Relaxed surfaces of AgAsSe (Pnma)

Miller indices refer to the conventional cell with roughly a = 12.5 Å, b = 4.1 Å, c = 6.3 Å. A slab's termination, or an adsorbate's site, needn't be the most stable one. Unless it was free, the lattice is the bulk crystal's, which may come from another functional.

A (010) slab with OH added as an adsorbate (12 Ag, 12 As, 1 H, 1 O and 12 Se atoms), relaxed in RPBE with the first 18 atoms held:
38
Lattice="6.3006 0 0 0 12.597 0 0 0 24.9284" pbc="T T F"
Se 5.178 1.767 5.797
Se 4.273 8.066 5.797
As 5.663 6.158 6.068
As 3.788 12.457 6.068
Ag 4.093 4.069 6.544
Ag 5.358 10.368 6.544
Ag 0.383 2.041 7.977
Se 1.909 4.322 8.019
Ag 2.767 8.34 7.977
Se 1.242 10.621 8.019
As 2.361 0.186 8.071
As 0.789 6.485 8.071
Se 5.069 1.978 10.161
Ag 3.601 4.283 10.161
As 5.512 6.15 10.161
Se 4.382 8.276 10.161
Ag 5.85 10.581 10.161
As 3.939 12.449 10.161
As 2.411 0.179 12.219
As 0.768 6.461 12.234
Ag 0.466 2.054 12.293
Se 1.946 4.351 12.299
Ag 2.696 8.388 12.313
Se 1.224 10.676 12.285
As 5.468 6.104 14.227
Se 4.478 8.329 14.348
Se 5.046 2.034 14.393
As 3.97 12.451 14.357
Ag 5.995 10.641 14.536
Ag 3.433 4.282 14.595
Ag 0.935 2.221 15.849
Ag 2.375 8.735 15.887
As 0.863 6.519 16.169
As 2.57 0.229 16.355
Se 1.203 10.904 16.709
Se 1.954 4.479 16.787
O 5.945 6.744 17.514
H 5.597 5.877 17.795

A (010) slab with OH added as an adsorbate (12 Ag, 12 As, 1 H, 1 O and 12 Se atoms), relaxed in RPBE with the first 18 atoms held:
38
Lattice="6.3006 0 0 0 12.597 0 0 0 24.9284" pbc="T T F"
Se 5.178 1.767 5.797
Se 4.273 8.066 5.797
As 5.663 6.158 6.068
As 3.788 12.457 6.068
Ag 4.093 4.069 6.544
Ag 5.358 10.368 6.544
Ag 0.383 2.041 7.977
Se 1.909 4.322 8.019
Ag 2.767 8.34 7.977
Se 1.242 10.621 8.019
As 2.361 0.186 8.071
As 0.789 6.485 8.071
Se 5.069 1.978 10.161
Ag 3.601 4.283 10.161
As 5.512 6.15 10.161
Se 4.382 8.276 10.161
Ag 5.85 10.581 10.161
As 3.939 12.449 10.161
As 2.382 0.143 12.244
As 0.731 6.468 12.223
Se 1.268 10.599 12.232
Ag 0.436 2.079 12.346
Se 1.917 4.368 12.282
Ag 2.716 8.294 12.313
As 4.07 12.317 14.142
Se 4.836 2.036 14.292
As 5.475 6.144 14.376
Se 4.454 8.348 14.386
Ag 6.137 10.6 14.511
Ag 3.355 4.442 14.574
Ag 0.458 2.705 15.809
Ag 2.271 8.567 15.83
As 0.6 6.604 16.323
As 3.156 12.139 16.581
Se 1.867 4.633 16.77
Se 1.222 10.778 16.774
O 2.311 1.177 16.876
H 3.027 1.833 16.98

A (010) slab with O2H added as an adsorbate (12 Ag, 12 As, 1 H, 2 O and 12 Se atoms), relaxed in RPBE with the first 18 atoms held:
39
Lattice="6.3006 0 0 0 12.597 0 0 0 24.9284" pbc="T T F"
Se 5.178 1.767 5.797
Se 4.273 8.066 5.797
As 5.663 6.158 6.068
As 3.788 12.457 6.068
Ag 4.093 4.069 6.544
Ag 5.358 10.368 6.544
Ag 0.383 2.041 7.977
Se 1.909 4.322 8.019
Ag 2.767 8.34 7.977
Se 1.242 10.621 8.019
As 2.361 0.186 8.071
As 0.789 6.485 8.071
Se 5.069 1.978 10.161
Ag 3.601 4.283 10.161
As 5.512 6.15 10.161
Se 4.382 8.276 10.161
Ag 5.85 10.581 10.161
As 3.939 12.449 10.161
As 2.409 0.179 12.215
As 0.762 6.458 12.245
Ag 0.472 2.059 12.289
Se 1.951 4.353 12.303
Ag 2.693 8.378 12.313
Se 1.227 10.674 12.28
As 5.452 6.116 14.246
Se 4.506 8.353 14.326
Se 5.029 2.047 14.374
As 3.969 12.459 14.353
Ag 6.013 10.666 14.533
Ag 3.4 4.266 14.619
Ag 0.902 2.237 15.837
Ag 2.401 8.75 15.862
As 0.928 6.534 16.101
As 2.556 0.252 16.336
Se 1.223 10.908 16.706
Se 1.913 4.475 16.806
O 6.112 6.989 17.522
O 5.116 5.952 17.856
H 5.599 5.46 18.551

A (010) slab (12 Ag, 12 As and 12 Se atoms), relaxed in RPBE with the first 18 atoms held:
36
Lattice="6.3006 0 0 0 12.597 0 0 0 24.9284" pbc="T T F"
Se 5.178 1.767 5.797
Se 4.273 8.066 5.797
As 5.663 6.158 6.068
As 3.788 12.457 6.068
Ag 4.093 4.069 6.544
Ag 5.358 10.368 6.544
Ag 0.383 2.041 7.977
Se 1.909 4.322 8.019
Ag 2.767 8.34 7.977
Se 1.242 10.621 8.019
As 2.361 0.186 8.071
As 0.789 6.485 8.071
Se 5.069 1.978 10.161
Ag 3.601 4.283 10.161
As 5.512 6.15 10.161
Se 4.382 8.276 10.161
Ag 5.85 10.581 10.161
As 3.939 12.449 10.161
As 2.389 0.167 12.216
As 0.763 6.467 12.215
Ag 0.431 2.028 12.318
Se 1.908 4.344 12.266
Ag 2.717 8.337 12.313
Se 1.236 10.646 12.271
As 5.511 6.132 14.336
As 3.935 12.431 14.34
Se 5.053 1.997 14.433
Ag 3.538 4.285 14.435
Se 4.396 8.293 14.431
Ag 5.912 10.595 14.449
Ag 0.965 2.226 15.89
Ag 2.199 8.527 15.894
As 2.524 0.137 16.361
As 0.626 6.438 16.35
Se 2.032 4.543 16.619
Se 1.117 10.835 16.63
